Relaxed structures: In0.5Ga0.5P/In0.375Al0.3125Ga0.3125P on GaAs(001)

Each layer is strained to the substrate's lattice, and an alloy is one quasirandom cell.

A superlattice of the two layers (Al8Ga19In21P48), relaxed in r2SCAN:
96
Lattice="7.9917 0 0 0 7.9917 0 0 0 33.6887" pbc="T T T"
Ga 7.976 4.055 0.642
Ga 4.008 4.043 0.682
Ga 4.013 7.938 0.667
In 7.973 7.941 0.697
P 1.99 4.027 1.932
P 5.997 4.105 2.008
P 2.116 7.977 2.047
P 5.874 7.882 2.125
In 2.04 2.044 3.496
In 5.958 2.035 3.492
In 2.031 5.961 3.54
Ga 5.952 5.954 3.492
P 7.867 5.993 4.862
P 0.002 1.993 4.968
P 4.114 5.887 4.984
P 4.001 2.113 5.089
In 7.952 4.028 6.443
In 4.033 7.964 6.448
In 7.943 7.954 6.447
Ga 4.038 4.035 6.451
P 2.105 4.106 7.808
P 5.886 4 7.927
P 1.992 7.882 7.923
P 5.988 0.008 8.043
In 2.029 2.033 9.275
Ga 5.951 2.038 9.295
Ga 2.034 5.957 9.269
Ga 5.959 5.965 9.283
P 7.991 5.883 10.536
P 7.88 2.115 10.638
P 3.997 5.994 10.648
P 4.098 1.991 10.749
Ga 4.022 4.023 11.995
Ga 7.947 4.033 12.003
Ga 4.035 7.958 12.029
In 7.955 7.964 11.986
P 2.001 3.988 13.243
P 2.089 0.014 13.349
P 5.968 4.097 13.37
P 5.906 7.888 13.476
In 2.037 2.035 14.85
In 2.028 5.963 14.806
Ga 5.949 5.959 14.838
In 5.955 2.028 14.858
P 7.894 5.89 16.182
P 0.003 2.098 16.341
P 4.079 5.976 16.3
P 3.993 1.993 16.456
Al 4.012 4.033 17.672
Al 7.971 4.048 17.661
Ga 4.012 7.93 17.691
In 7.973 7.937 17.665
P 2.006 4.109 18.953
P 5.983 4.09 18.993
P 2.091 7.885 19.069
P 5.898 7.902 19.11
In 2.035 2.035 20.438
Ga 2.037 5.959 20.433
Al 5.966 5.96 20.443
In 5.96 2.035 20.486
P 0.007 5.896 21.705
P 3.997 5.974 21.816
P 0.016 2.097 21.943
P 3.983 1.998 22.045
Al 0.007 4.068 23.222
Ga 3.992 4.054 23.235
In 0.004 7.92 23.234
Ga 3.991 7.919 23.248
P 2.01 4.107 24.545
P 5.987 4.111 24.537
P 5.897 7.889 24.649
P 2.094 7.885 24.653
In 2.039 2.032 26.019
In 5.958 2.037 26.02
Ga 2.042 5.961 26.008
Al 5.963 5.965 26.005
P 0.006 5.894 27.265
P 4 5.969 27.385
P 0.004 2.095 27.502
P 3.996 1.994 27.614
Al 3.994 4.05 28.803
Al 0.009 4.068 28.783
In 0.006 7.916 28.795
Ga 3.992 7.911 28.811
P 2.009 4.108 30.109
P 5.991 4.124 30.088
P 2.095 7.885 30.223
P 5.899 7.877 30.208
In 5.963 2.039 31.542
In 2.036 2.035 31.591
Ga 2.038 5.96 31.585
Al 5.968 5.962 31.577
P 0.002 5.914 32.852
P 7.973 2.09 33.042
P 4.005 5.971 32.958
P 4.024 2.008 33.145
